Relaxed surfaces of MnCo5Ge3 (P63/mcm)

Miller indices refer to the conventional cell with roughly a = 7.0 Å, c = 5.0 Å. A slab's termination, or an adsorbate's site, needn't be the most stable one. Unless it was free, the lattice is the bulk crystal's, which may come from another functional.

A (10-10) slab with S added as an adsorbate (40 Co, 24 Ge, 8 Mn and 1 S atoms, net moment 9.4 μB), relaxed in r2SCAN with the first 36 atoms held:
73
Lattice="5.0129 6.9525 0 -5.0129 6.9525 0 0 0 24.5235" pbc="T T F"
Ge 1.216 2.07 5.775
Ge -1.216 4.883 5.775
Ge 1.216 9.022 5.775
Ge -1.216 11.836 5.775
Co -1.281 2.433 5.913
Co 1.281 4.519 5.913
Co -1.281 9.386 5.913
Co 1.281 11.472 5.913
Co -2.506 6.953 6.142
Co 2.506 6.953 6.142
Co 0 0 6.171
Co 0 6.953 6.171
Mn -2.506 3.476 7.865
Mn 2.506 3.476 7.865
Mn 0 3.476 7.984
Ge -3.786 5.859 7.973
Ge 1.227 5.859 7.973
Ge -1.227 8.046 7.973
Ge 3.786 8.046 7.973
Mn 0 10.429 7.984
Co -1.273 5.709 8.059
Co 3.74 5.709 8.059
Co -3.74 8.196 8.059
Co 1.273 8.196 8.059
Co -1.253 2.367 9.923
Co 1.253 4.586 9.923
Co -1.253 9.319 9.923
Co 1.253 11.538 9.923
Co 0 0 10.008
Co -2.506 6.953 10.008
Co 0 6.953 10.008
Co 2.506 6.953 10.008
Ge 1.253 2.257 10.112
Ge -1.253 4.695 10.112
Ge 1.253 9.21 10.112
Ge -1.253 11.648 10.112
Ge -3.626 5.749 11.913
Ge 1.28 5.738 11.901
Ge -1.298 8.153 11.901
Ge 3.695 8.151 11.899
Co 0.068 10.418 11.894
Co -2.492 3.477 12.018
Co -0.022 3.498 11.955
Co -2.465 10.388 11.977
Co -1.243 5.833 12.162
Co 4.018 5.857 12.173
Co -3.902 8.05 12.181
Co 1.186 8.053 12.173
Co -1.141 2.204 13.949
Co 1.305 4.684 13.93
Co -0.929 9.213 13.956
Co 1.011 11.621 13.958
Ge 1.357 2.365 14.108
Ge -1.193 4.532 14.091
Mn -2.433 6.926 14.131
Mn 0.079 6.925 14.095
Ge 1.456 9.305 14.1
Ge -1.353 11.521 14.073
Mn -4.965 6.945 14.19
Mn 2.572 6.924 14.17
Co -2.475 3.453 15.915
Co 0.068 3.459 15.887
Co -2.41 10.423 15.908
Co 0.139 10.404 16.029
Co -1.223 5.881 16.136
Ge 1.258 5.514 16.2
Ge -3.655 5.584 16.203
Co 3.767 5.892 16.216
Co 1.389 7.948 16.169
Co -3.601 7.995 16.168
Ge -1.128 8.312 16.211
Ge 3.895 8.336 16.274
S -1.239 11.134 17.596

A (10-10) slab with CH3 added as an adsorbate (1 C, 40 Co, 24 Ge, 3 H and 8 Mn atoms, net moment 5.6 μB), relaxed in r2SCAN with the first 36 atoms held:
76
Lattice="5.0129 6.9525 0 -5.0129 6.9525 0 0 0 24.5235" pbc="T T F"
Ge 1.216 2.07 5.775
Ge -1.216 4.883 5.775
Ge 1.216 9.022 5.775
Ge -1.216 11.836 5.775
Co -1.281 2.433 5.913
Co 1.281 4.519 5.913
Co -1.281 9.386 5.913
Co 1.281 11.472 5.913
Co -2.506 6.953 6.142
Co 2.506 6.953 6.142
Co 0 0 6.171
Co 0 6.953 6.171
Mn -2.506 3.476 7.865
Mn 2.506 3.476 7.865
Mn 0 3.476 7.984
Ge -3.786 5.859 7.973
Ge 1.227 5.859 7.973
Ge -1.227 8.046 7.973
Ge 3.786 8.046 7.973
Mn 0 10.429 7.984
Co -1.273 5.709 8.059
Co 3.74 5.709 8.059
Co -3.74 8.196 8.059
Co 1.273 8.196 8.059
Co -1.253 2.367 9.923
Co 1.253 4.586 9.923
Co -1.253 9.319 9.923
Co 1.253 11.538 9.923
Co 0 0 10.008
Co -2.506 6.953 10.008
Co 0 6.953 10.008
Co 2.506 6.953 10.008
Ge 1.253 2.257 10.112
Ge -1.253 4.695 10.112
Ge 1.253 9.21 10.112
Ge -1.253 11.648 10.112
Ge -3.684 5.748 11.896
Ge 1.438 5.778 11.898
Ge -1.435 8.135 11.909
Ge 3.656 8.131 11.88
Co -0.048 10.428 11.898
Co 0.039 3.446 11.953
Co -2.52 3.501 11.991
Co -2.506 10.42 11.994
Co 3.875 5.829 12.172
Co -0.966 5.85 12.153
Co -3.86 8.067 12.173
Co 0.972 8.058 12.174
Co -1.216 2.199 13.919
Co 1.158 4.728 13.927
Co -1.063 9.22 13.932
Co 1.002 11.649 13.93
Ge -1.359 4.545 14.042
Ge 1.262 2.391 14.123
Mn -2.545 6.949 14.1
Ge 1.34 9.341 14.098
Ge -1.39 11.531 14.099
Mn -0.023 6.947 14.152
Mn 4.967 6.949 14.16
Mn 2.483 6.955 14.156
Co -0.057 3.482 15.851
Co 2.484 3.51 15.94
Co 2.471 10.431 15.876
Co -1.352 5.87 16.103
Co -3.717 7.986 16.132
Co -0.057 10.47 16.066
Ge -3.774 5.568 16.183
Ge 1.116 5.573 16.175
Co 3.696 5.909 16.2
Co 1.29 8.017 16.159
Ge -1.244 8.313 16.159
Ge 3.782 8.358 16.247
C -1.335 11.139 17.584
H 3.635 5.234 17.99
H -2.24 10.648 17.994
H -0.486 10.668 18.118

A (10-10) slab with H2O added as an adsorbate (40 Co, 24 Ge, 2 H, 8 Mn and 1 O atoms, net moment 4.9 μB), relaxed in r2SCAN with the first 36 atoms held:
75
Lattice="5.0129 6.9525 0 -5.0129 6.9525 0 0 0 24.5235" pbc="T T F"
Ge 1.216 2.07 5.775
Ge -1.216 4.883 5.775
Ge 1.216 9.022 5.775
Ge -1.216 11.836 5.775
Co -1.281 2.433 5.913
Co 1.281 4.519 5.913
Co -1.281 9.386 5.913
Co 1.281 11.472 5.913
Co -2.506 6.953 6.142
Co 2.506 6.953 6.142
Co 0 0 6.171
Co 0 6.953 6.171
Mn -2.506 3.476 7.865
Mn 2.506 3.476 7.865
Mn 0 3.476 7.984
Ge -3.786 5.859 7.973
Ge 1.227 5.859 7.973
Ge -1.227 8.046 7.973
Ge 3.786 8.046 7.973
Mn 0 10.429 7.984
Co -1.273 5.709 8.059
Co 3.74 5.709 8.059
Co -3.74 8.196 8.059
Co 1.273 8.196 8.059
Co -1.253 2.367 9.923
Co 1.253 4.586 9.923
Co -1.253 9.319 9.923
Co 1.253 11.538 9.923
Co 0 0 10.008
Co -2.506 6.953 10.008
Co 0 6.953 10.008
Co 2.506 6.953 10.008
Ge 1.253 2.257 10.112
Ge -1.253 4.695 10.112
Ge 1.253 9.21 10.112
Ge -1.253 11.648 10.112
Co 0.04 3.46 11.948
Ge -3.688 5.774 11.873
Ge 1.433 5.783 11.89
Ge -1.442 8.132 11.901
Ge 3.666 8.121 11.883
Co 2.502 3.475 11.985
Co -0.048 10.449 11.95
Co 2.506 10.424 11.968
Co 3.833 5.813 12.187
Co -0.966 5.852 12.168
Co -3.868 8.077 12.159
Co 0.965 8.061 12.169
Co -1.209 2.212 13.912
Co 1.163 4.746 13.912
Co -1.177 9.196 13.925
Co 1.205 11.703 13.9
Ge 1.25 2.399 14.083
Ge -1.32 4.557 14.078
Mn -2.527 6.964 14.127
Mn 4.996 6.952 14.149
Ge 1.318 9.364 14.074
Mn -0.016 6.972 14.17
Mn 2.503 6.959 14.167
Ge -1.247 11.55 14.154
Co -2.512 3.49 15.93
Co -0.02 3.494 15.861
Co 2.49 3.485 15.857
Co 0.032 10.412 15.861
Co -1.338 5.909 16.142
Co -3.719 8.008 16.122
Co 1.314 8.031 16.148
Ge -3.798 5.553 16.217
Ge 1.165 5.566 16.193
Ge -1.224 8.379 16.245
Co 3.744 5.964 16.257
Ge 3.805 8.403 16.253
O 3.673 5.6 18.4
H -1.007 11.649 18.479
H 2.742 5.549 18.653

A (10-10) slab with H2O added as an adsorbate (40 Co, 24 Ge, 2 H, 8 Mn and 1 O atoms, net moment 7 μB), relaxed in r2SCAN with the first 36 atoms held:
75
Lattice="5.0129 6.9525 0 -5.0129 6.9525 0 0 0 24.5235" pbc="T T F"
Ge 1.216 2.07 5.775
Ge -1.216 4.883 5.775
Ge 1.216 9.022 5.775
Ge -1.216 11.836 5.775
Co -1.281 2.433 5.913
Co 1.281 4.519 5.913
Co -1.281 9.386 5.913
Co 1.281 11.472 5.913
Co -2.506 6.953 6.142
Co 2.506 6.953 6.142
Co 0 0 6.171
Co 0 6.953 6.171
Mn -2.506 3.476 7.865
Mn 2.506 3.476 7.865
Mn 0 3.476 7.984
Ge -3.786 5.859 7.973
Ge 1.227 5.859 7.973
Ge -1.227 8.046 7.973
Ge 3.786 8.046 7.973
Mn 0 10.429 7.984
Co -1.273 5.709 8.059
Co 3.74 5.709 8.059
Co -3.74 8.196 8.059
Co 1.273 8.196 8.059
Co -1.253 2.367 9.923
Co 1.253 4.586 9.923
Co -1.253 9.319 9.923
Co 1.253 11.538 9.923
Co 0 0 10.008
Co -2.506 6.953 10.008
Co 0 6.953 10.008
Co 2.506 6.953 10.008
Ge 1.253 2.257 10.112
Ge -1.253 4.695 10.112
Ge 1.253 9.21 10.112
Ge -1.253 11.648 10.112
Co -0.059 3.493 11.937
Ge -3.641 5.789 11.873
Ge 1.301 5.786 11.869
Ge -1.329 8.134 11.882
Ge 3.599 8.116 11.882
Co 0.041 10.42 11.933
Co 2.499 3.477 11.969
Co 2.498 10.434 11.993
Co -1.203 5.822 12.166
Co 3.981 5.828 12.204
Co -4.041 8.065 12.174
Co 1.172 8.09 12.17
Co -1.169 2.22 13.907
Co 1.159 4.749 13.895
Co -1.177 9.2 13.905
Co 1.142 11.706 13.905
Ge 1.312 2.407 14.066
Ge -1.305 4.567 14.096
Mn -2.516 6.981 14.135
Mn -0.014 6.969 14.092
Ge 1.288 9.361 14.095
Mn 2.491 6.959 14.175
Mn 4.993 6.954 14.187
Ge -1.332 11.548 14.155
Co -2.517 3.49 15.85
Co 0.007 3.487 15.847
Co 2.476 3.476 15.893
Co -0.007 10.43 15.865
Co -1.301 5.938 16.119
Co -3.713 8.028 16.132
Co 1.278 8.005 16.123
Ge -3.773 5.552 16.198
Ge 1.181 5.555 16.196
Ge -1.227 8.389 16.241
Ge 3.785 8.415 16.23
Co 3.734 5.955 16.268
H 3.311 4.694 18.422
O 3.619 5.611 18.405
H -0.483 12.53 18.725

A (10-10) slab with NH3 added as an adsorbate (40 Co, 24 Ge, 3 H, 8 Mn and 1 N atoms, net moment 5.4 μB), relaxed in r2SCAN with the first 36 atoms held:
76
Lattice="5.0129 6.9525 0 -5.0129 6.9525 0 0 0 24.5235" pbc="T T F"
Ge 1.216 2.07 5.775
Ge -1.216 4.883 5.775
Ge 1.216 9.022 5.775
Ge -1.216 11.836 5.775
Co -1.281 2.433 5.913
Co 1.281 4.519 5.913
Co -1.281 9.386 5.913
Co 1.281 11.472 5.913
Co -2.506 6.953 6.142
Co 2.506 6.953 6.142
Co 0 0 6.171
Co 0 6.953 6.171
Mn -2.506 3.476 7.865
Mn 2.506 3.476 7.865
Mn 0 3.476 7.984
Ge -3.786 5.859 7.973
Ge 1.227 5.859 7.973
Ge -1.227 8.046 7.973
Ge 3.786 8.046 7.973
Mn 0 10.429 7.984
Co -1.273 5.709 8.059
Co 3.74 5.709 8.059
Co -3.74 8.196 8.059
Co 1.273 8.196 8.059
Co -1.253 2.367 9.923
Co 1.253 4.586 9.923
Co -1.253 9.319 9.923
Co 1.253 11.538 9.923
Co 0 0 10.008
Co -2.506 6.953 10.008
Co 0 6.953 10.008
Co 2.506 6.953 10.008
Ge 1.253 2.257 10.112
Ge -1.253 4.695 10.112
Ge 1.253 9.21 10.112
Ge -1.253 11.648 10.112
Co -0.007 3.473 11.92
Ge -3.612 5.77 11.868
Ge 1.416 5.771 11.87
Ge -1.423 8.148 11.883
Ge 3.58 8.136 11.882
Co -0.009 10.439 11.925
Co 2.497 3.48 11.976
Co 2.503 10.429 11.974
Co 3.966 5.839 12.189
Co -1.027 5.856 12.163
Co -4.019 8.046 12.156
Co 1.029 8.057 12.16
Co -1.142 2.22 13.909
Co 1.111 4.755 13.893
Co -1.151 9.211 13.898
Co 1.168 11.713 13.9
Ge 1.307 2.416 14.03
Ge 1.328 9.376 14.042
Ge -1.337 4.562 14.057
Mn -2.516 6.976 14.128
Mn -0.016 6.982 14.139
Ge -1.296 11.557 14.137
Mn 2.498 6.966 14.168
Mn 4.996 6.954 14.169
Co -0.012 3.502 15.85
Co 2.478 3.474 15.806
Co 0.027 10.418 15.839
Co -2.513 3.494 15.855
Co -1.321 5.921 16.12
Co -3.717 8.043 16.103
Co 1.304 8.036 16.108
Ge -3.783 5.568 16.192
Ge 1.183 5.561 16.166
Ge -1.228 8.399 16.222
Ge 3.793 8.409 16.23
Co 3.737 5.956 16.273
N 3.65 5.646 18.332
H -1.424 11.605 18.531
H 2.845 6.097 18.752
H -0.529 12.955 18.784

A (10-10) slab (40 Co, 24 Ge and 8 Mn atoms, net moment 8.5 μB), relaxed in r2SCAN with the first 36 atoms held:
72
Lattice="5.0129 6.9525 0 -5.0129 6.9525 0 0 0 24.5235" pbc="T T F"
Ge 1.216 2.07 5.775
Ge -1.216 4.883 5.775
Ge 1.216 9.022 5.775
Ge -1.216 11.836 5.775
Co -1.281 2.433 5.913
Co 1.281 4.519 5.913
Co -1.281 9.386 5.913
Co 1.281 11.472 5.913
Co -2.506 6.953 6.142
Co 2.506 6.953 6.142
Co 0 0 6.171
Co 0 6.953 6.171
Mn -2.506 3.476 7.865
Mn 2.506 3.476 7.865
Mn 0 3.476 7.984
Ge -3.786 5.859 7.973
Ge 1.227 5.859 7.973
Ge -1.227 8.046 7.973
Ge 3.786 8.046 7.973
Mn 0 10.429 7.984
Co -1.273 5.709 8.059
Co 3.74 5.709 8.059
Co -3.74 8.196 8.059
Co 1.273 8.196 8.059
Co -1.253 2.367 9.923
Co 1.253 4.586 9.923
Co -1.253 9.319 9.923
Co 1.253 11.538 9.923
Co 0 0 10.008
Co -2.506 6.953 10.008
Co 0 6.953 10.008
Co 2.506 6.953 10.008
Ge 1.253 2.257 10.112
Ge -1.253 4.695 10.112
Ge 1.253 9.21 10.112
Ge -1.253 11.648 10.112
Ge -3.804 5.795 11.89
Ge 1.177 5.783 11.876
Ge -1.264 8.108 11.88
Ge 3.732 8.121 11.886
Co -2.472 3.427 11.968
Co -0.002 3.548 11.954
Co -2.471 10.336 11.957
Co 0.077 10.514 11.975
Co -1.38 5.796 12.191
Co 3.6 5.8 12.18
Co -3.822 8.111 12.183
Co 1.202 8.095 12.181
Co -1.015 2.203 13.906
Co 1.518 4.736 13.887
Co -1.002 9.154 13.899
Co 1.527 11.707 13.916
Ge 1.467 2.399 14.125
Ge -1.018 4.546 14.106
Mn 0.126 6.948 14.11
Mn -4.888 6.959 14.097
Ge 1.463 9.365 14.095
Ge -1.033 11.5 14.088
Mn -2.374 6.958 14.188
Mn 2.633 6.961 14.189
Co 0.226 10.455 15.84
Co -2.296 3.461 15.93
Co 0.227 3.502 15.854
Co -2.286 10.433 15.944
Co 3.888 5.902 16.141
Co 1.436 8.005 16.145
Ge 1.383 5.547 16.245
Co -1.137 5.917 16.154
Co -3.563 8.004 16.165
Ge -1.034 8.379 16.239
Ge 3.982 8.366 16.227
Ge -3.628 5.547 16.253

A (10-10) slab with CO2H added as an adsorbate (1 C, 40 Co, 24 Ge, 1 H, 8 Mn and 2 O atoms, net moment 7.8 μB), relaxed in r2SCAN with the first 36 atoms held:
76
Lattice="5.0129 6.9525 0 -5.0129 6.9525 0 0 0 24.5235" pbc="T T F"
Ge 1.216 2.07 5.775
Ge -1.216 4.883 5.775
Ge 1.216 9.022 5.775
Ge -1.216 11.836 5.775
Co -1.281 2.433 5.913
Co 1.281 4.519 5.913
Co -1.281 9.386 5.913
Co 1.281 11.472 5.913
Co -2.506 6.953 6.142
Co 2.506 6.953 6.142
Co 0 0 6.171
Co 0 6.953 6.171
Mn -2.506 3.476 7.865
Mn 2.506 3.476 7.865
Mn 0 3.476 7.984
Ge -3.786 5.859 7.973
Ge 1.227 5.859 7.973
Ge -1.227 8.046 7.973
Ge 3.786 8.046 7.973
Mn 0 10.429 7.984
Co -1.273 5.709 8.059
Co 3.74 5.709 8.059
Co -3.74 8.196 8.059
Co 1.273 8.196 8.059
Co -1.253 2.367 9.923
Co 1.253 4.586 9.923
Co -1.253 9.319 9.923
Co 1.253 11.538 9.923
Co 0 0 10.008
Co -2.506 6.953 10.008
Co 0 6.953 10.008
Co 2.506 6.953 10.008
Ge 1.253 2.257 10.112
Ge -1.253 4.695 10.112
Ge 1.253 9.21 10.112
Ge -1.253 11.648 10.112
Co 2.501 3.474 11.928
Ge -3.61 5.785 11.897
Ge 1.316 5.768 11.892
Ge -1.331 8.133 11.89
Ge 3.593 8.117 11.889
Co -0.043 3.526 11.96
Co 0.04 10.391 11.96
Co 2.505 10.423 11.987
Co -1.227 5.829 12.157
Co 4.039 5.833 12.182
Co -4.051 8.074 12.183
Co 1.2 8.077 12.15
Co -1.175 2.208 13.917
Co 1.323 4.692 13.927
Co -1.314 9.205 13.916
Co 1.192 11.69 13.93
Ge 1.277 2.358 14.141
Ge -1.226 4.556 14.075
Mn 0.008 6.929 14.056
Mn 2.506 6.945 14.134
Ge 1.212 9.343 14.079
Ge -1.277 11.523 14.128
Mn -5.002 6.953 14.214
Mn -2.5 6.964 14.175
Co -2.501 3.47 15.823
Co 0.012 3.502 15.885
Co -0.035 10.416 15.882
Co 2.456 3.419 16.013
Co -1.284 5.899 16.121
Co 1.326 7.987 16.108
Ge -1.144 8.319 16.122
Ge 1.226 5.557 16.186
Co 3.689 5.903 16.182
Ge 3.782 8.355 16.23
Ge -3.8 5.514 16.261
Co -3.72 7.948 16.279
C 2.104 2.96 17.786
O -3.387 8.792 18.098
O 2.362 3.804 18.799
H 2.113 3.347 19.622

A (10-10) slab with CO2H added as an adsorbate (1 C, 40 Co, 24 Ge, 1 H, 8 Mn and 2 O atoms, net moment 3.4 μB), relaxed in r2SCAN with the first 36 atoms held:
76
Lattice="5.0129 6.9525 0 -5.0129 6.9525 0 0 0 24.5235" pbc="T T F"
Ge 1.216 2.07 5.775
Ge -1.216 4.883 5.775
Ge 1.216 9.022 5.775
Ge -1.216 11.836 5.775
Co -1.281 2.433 5.913
Co 1.281 4.519 5.913
Co -1.281 9.386 5.913
Co 1.281 11.472 5.913
Co -2.506 6.953 6.142
Co 2.506 6.953 6.142
Co 0 0 6.171
Co 0 6.953 6.171
Mn -2.506 3.476 7.865
Mn 2.506 3.476 7.865
Mn 0 3.476 7.984
Ge -3.786 5.859 7.973
Ge 1.227 5.859 7.973
Ge -1.227 8.046 7.973
Ge 3.786 8.046 7.973
Mn 0 10.429 7.984
Co -1.273 5.709 8.059
Co 3.74 5.709 8.059
Co -3.74 8.196 8.059
Co 1.273 8.196 8.059
Co -1.253 2.367 9.923
Co 1.253 4.586 9.923
Co -1.253 9.319 9.923
Co 1.253 11.538 9.923
Co 0 0 10.008
Co -2.506 6.953 10.008
Co 0 6.953 10.008
Co 2.506 6.953 10.008
Ge 1.253 2.257 10.112
Ge -1.253 4.695 10.112
Ge 1.253 9.21 10.112
Ge -1.253 11.648 10.112
Co 0.049 3.48 11.887
Ge -3.633 5.769 11.892
Ge 1.436 5.774 11.905
Ge -1.435 8.126 11.893
Ge 3.672 8.168 11.898
Co -0.028 10.471 11.946
Co 2.51 3.482 12.001
Co 2.527 10.383 12.003
Co 3.885 5.859 12.15
Co -0.978 5.845 12.182
Co -3.9 8.07 12.189
Co 0.979 8.067 12.171
Co -0.976 2.248 13.946
Co 1.064 4.675 13.915
Co -1.12 9.169 13.906
Co 1.277 11.685 13.933
Ge 1.405 2.357 14.109
Ge -1.308 4.569 14.115
Mn 2.559 6.924 14.086
Ge 1.366 9.35 14.093
Ge -1.202 11.511 14.084
Mn -4.934 6.94 14.183
Mn -2.453 6.95 14.176
Mn 0.037 6.953 14.156
Co -2.474 10.44 15.818
Co -2.402 3.483 15.941
Co 0.071 10.429 15.895
Co 0.066 3.414 16.074
Co 3.72 5.881 16.131
Co 1.331 7.999 16.128
Ge 1.252 5.546 16.181
Co -1.251 5.91 16.184
Co -3.673 7.973 16.236
Ge 3.748 8.293 16.171
Ge -1.139 8.379 16.197
Ge -3.754 5.529 16.271
C 0.571 2.952 17.82
O 1.182 1.885 18.081
O 0.288 3.752 18.857
H 0.637 3.319 19.656

A (10-10) slab with CO2H added as an adsorbate (1 C, 40 Co, 24 Ge, 1 H, 8 Mn and 2 O atoms, net moment 6.5 μB), relaxed in r2SCAN with the first 36 atoms held:
76
Lattice="5.0129 6.9525 0 -5.0129 6.9525 0 0 0 24.5235" pbc="T T F"
Ge 1.216 2.07 5.775
Ge -1.216 4.883 5.775
Ge 1.216 9.022 5.775
Ge -1.216 11.836 5.775
Co -1.281 2.433 5.913
Co 1.281 4.519 5.913
Co -1.281 9.386 5.913
Co 1.281 11.472 5.913
Co -2.506 6.953 6.142
Co 2.506 6.953 6.142
Co 0 0 6.171
Co 0 6.953 6.171
Mn -2.506 3.476 7.865
Mn 2.506 3.476 7.865
Mn 0 3.476 7.984
Ge -3.786 5.859 7.973
Ge 1.227 5.859 7.973
Ge -1.227 8.046 7.973
Ge 3.786 8.046 7.973
Mn 0 10.429 7.984
Co -1.273 5.709 8.059
Co 3.74 5.709 8.059
Co -3.74 8.196 8.059
Co 1.273 8.196 8.059
Co -1.253 2.367 9.923
Co 1.253 4.586 9.923
Co -1.253 9.319 9.923
Co 1.253 11.538 9.923
Co 0 0 10.008
Co -2.506 6.953 10.008
Co 0 6.953 10.008
Co 2.506 6.953 10.008
Ge 1.253 2.257 10.112
Ge -1.253 4.695 10.112
Ge 1.253 9.21 10.112
Ge -1.253 11.648 10.112
Ge -3.741 5.798 11.868
Ge 1.289 5.774 11.896
Ge 3.687 8.1 11.879
Ge -1.45 8.168 11.912
Co -2.503 10.386 11.947
Co 0.061 3.542 11.981
Co 2.527 10.386 11.961
Co -0.033 10.496 11.96
Co -1.142 5.89 12.144
Co 3.679 5.774 12.231
Co -3.883 8.117 12.191
Co 0.952 8.07 12.154
Co -1.09 2.209 13.895
Co 1.524 4.72 13.924
Co 1.309 11.705 13.891
Ge -1.187 4.553 14.032
Co -1.125 9.222 13.952
Ge 1.411 9.368 14.042
Ge 1.364 2.399 14.14
Mn -2.492 6.96 14.137
Mn 0.023 6.964 14.123
Mn -4.98 6.948 14.152
Mn 2.555 6.975 14.177
Ge -1.105 11.562 14.248
Co 0.111 3.553 15.806
Co -2.391 3.497 15.882
Co 0.159 10.375 15.868
Ge 1.21 5.644 16.144
Co -1.287 5.879 16.113
Co -3.657 7.966 16.146
Co 1.385 8.064 16.126
Co -2.406 10.48 16.099
Ge -3.736 5.532 16.225
Ge -1.132 8.315 16.195
Ge 3.9 8.444 16.243
Co 3.801 6.019 16.287
O -2.205 10.5 18.081
O 3.671 5.622 18.213
C 3.252 4.545 18.704
H -1.744 11.418 19.799

A (10-10) slab with CO2H added as an adsorbate (1 C, 40 Co, 24 Ge, 1 H, 8 Mn and 2 O atoms, net moment 7.9 μB), relaxed in r2SCAN with the first 36 atoms held:
76
Lattice="5.0129 6.9525 0 -5.0129 6.9525 0 0 0 24.5235" pbc="T T F"
Ge 1.216 2.07 5.775
Ge -1.216 4.883 5.775
Ge 1.216 9.022 5.775
Ge -1.216 11.836 5.775
Co -1.281 2.433 5.913
Co 1.281 4.519 5.913
Co -1.281 9.386 5.913
Co 1.281 11.472 5.913
Co -2.506 6.953 6.142
Co 2.506 6.953 6.142
Co 0 0 6.171
Co 0 6.953 6.171
Mn -2.506 3.476 7.865
Mn 2.506 3.476 7.865
Mn 0 3.476 7.984
Ge -3.786 5.859 7.973
Ge 1.227 5.859 7.973
Ge -1.227 8.046 7.973
Ge 3.786 8.046 7.973
Mn 0 10.429 7.984
Co -1.273 5.709 8.059
Co 3.74 5.709 8.059
Co -3.74 8.196 8.059
Co 1.273 8.196 8.059
Co -1.253 2.367 9.923
Co 1.253 4.586 9.923
Co -1.253 9.319 9.923
Co 1.253 11.538 9.923
Co 0 0 10.008
Co -2.506 6.953 10.008
Co 0 6.953 10.008
Co 2.506 6.953 10.008
Ge 1.253 2.257 10.112
Ge -1.253 4.695 10.112
Ge 1.253 9.21 10.112
Ge -1.253 11.648 10.112
Co 2.477 3.555 11.948
Ge -3.713 5.795 11.877
Ge 1.284 5.785 11.882
Ge -1.17 8.127 11.884
Ge 3.806 8.119 11.869
Co -0.075 3.409 11.972
Co -2.541 3.523 11.959
Co 0.001 10.373 11.961
Co -1.205 5.817 12.188
Co 3.869 5.822 12.151
Co -3.618 8.119 12.215
Co 1.381 8.098 12.172
Co -1.525 2.201 13.899
Co 1.024 4.723 13.906
Co -1.6 9.2 13.907
Co 1.049 11.695 13.895
Ge 0.974 2.367 14.145
Ge -1.452 4.536 14.099
Mn -0.136 6.985 14.075
Mn 4.912 6.969 14.098
Ge 1.046 9.352 14.083
Ge -1.401 11.545 14.084
Mn 2.381 6.938 14.155
Mn -2.635 6.901 14.269
Co -0.193 10.388 15.833
Co -0.226 3.471 15.862
Co 2.32 3.482 15.87
Co 2.313 10.436 15.933
Co -1.385 5.918 16.129
Co 3.561 5.896 16.128
Co 1.13 7.98 16.123
Ge 1.051 5.533 16.241
Ge 3.613 8.344 16.222
Ge 1.036 12.457 16.228
Co -3.898 7.968 16.255
Ge -1.322 8.37 16.401
O -3.798 8.219 18.222
O -1.569 8.456 18.421
C -2.749 8.368 18.879
H -2.84 8.432 19.972

A (10-10) slab (40 Co, 24 Ge and 8 Mn atoms, net moment 6.7 μB), relaxed in r2SCAN with the first 36 atoms held:
72
Lattice="5.0129 6.9525 0 -5.0129 6.9525 0 0 0 24.5235" pbc="T T F"
Ge 1.216 2.07 5.775
Ge -1.216 4.883 5.775
Ge 1.216 9.022 5.775
Ge -1.216 11.836 5.775
Co -1.281 2.433 5.913
Co 1.281 4.519 5.913
Co -1.281 9.386 5.913
Co 1.281 11.472 5.913
Co -2.506 6.953 6.142
Co 2.506 6.953 6.142
Co 0 0 6.171
Co 0 6.953 6.171
Mn -2.506 3.476 7.865
Mn 2.506 3.476 7.865
Mn 0 3.476 7.984
Ge -3.786 5.859 7.973
Ge 1.227 5.859 7.973
Ge -1.227 8.046 7.973
Ge 3.786 8.046 7.973
Mn 0 10.429 7.984
Co -1.273 5.709 8.059
Co 3.74 5.709 8.059
Co -3.74 8.196 8.059
Co 1.273 8.196 8.059
Co -1.253 2.367 9.923
Co 1.253 4.586 9.923
Co -1.253 9.319 9.923
Co 1.253 11.538 9.923
Co 0 0 10.008
Co -2.506 6.953 10.008
Co 0 6.953 10.008
Co 2.506 6.953 10.008
Ge 1.253 2.257 10.112
Ge -1.253 4.695 10.112
Ge 1.253 9.21 10.112
Ge -1.253 11.648 10.112
Co -2.465 3.528 11.938
Ge -3.846 5.767 11.884
Ge 1.176 5.76 11.894
Ge -1.071 8.14 11.877
Ge 3.939 8.17 11.892
Co 0.004 3.413 11.976
Co 2.459 3.548 11.971
Co 0.002 10.407 11.976
Co 3.606 5.899 12.131
Co -1.318 5.825 12.221
Co -3.486 8.08 12.195
Co 1.526 8.056 12.17
Co -1.442 2.196 13.934
Co 1.024 4.745 13.948
Co -1.468 9.172 13.897
Co 1.148 11.676 13.914
Ge -1.347 11.527 14.041
Ge 1.081 2.389 14.095
Mn -0.099 6.978 14.081
Mn 4.96 6.954 14.058
Ge 1.13 9.333 14.087
Ge -1.419 4.53 14.169
Mn 2.426 6.939 14.229
Mn -2.595 6.895 14.298
Co -0.124 10.423 15.808
Co -0.148 3.426 15.885
Co 2.372 3.496 15.864
Co 2.37 10.402 16.015
Co 3.65 5.879 16.141
Co -1.355 5.907 16.21
Co -3.855 7.987 16.161
Co 1.151 7.992 16.173
Ge -1.34 8.378 16.248
Ge -3.906 5.514 16.268
Ge 1.097 5.529 16.267
Ge 3.68 8.329 16.265
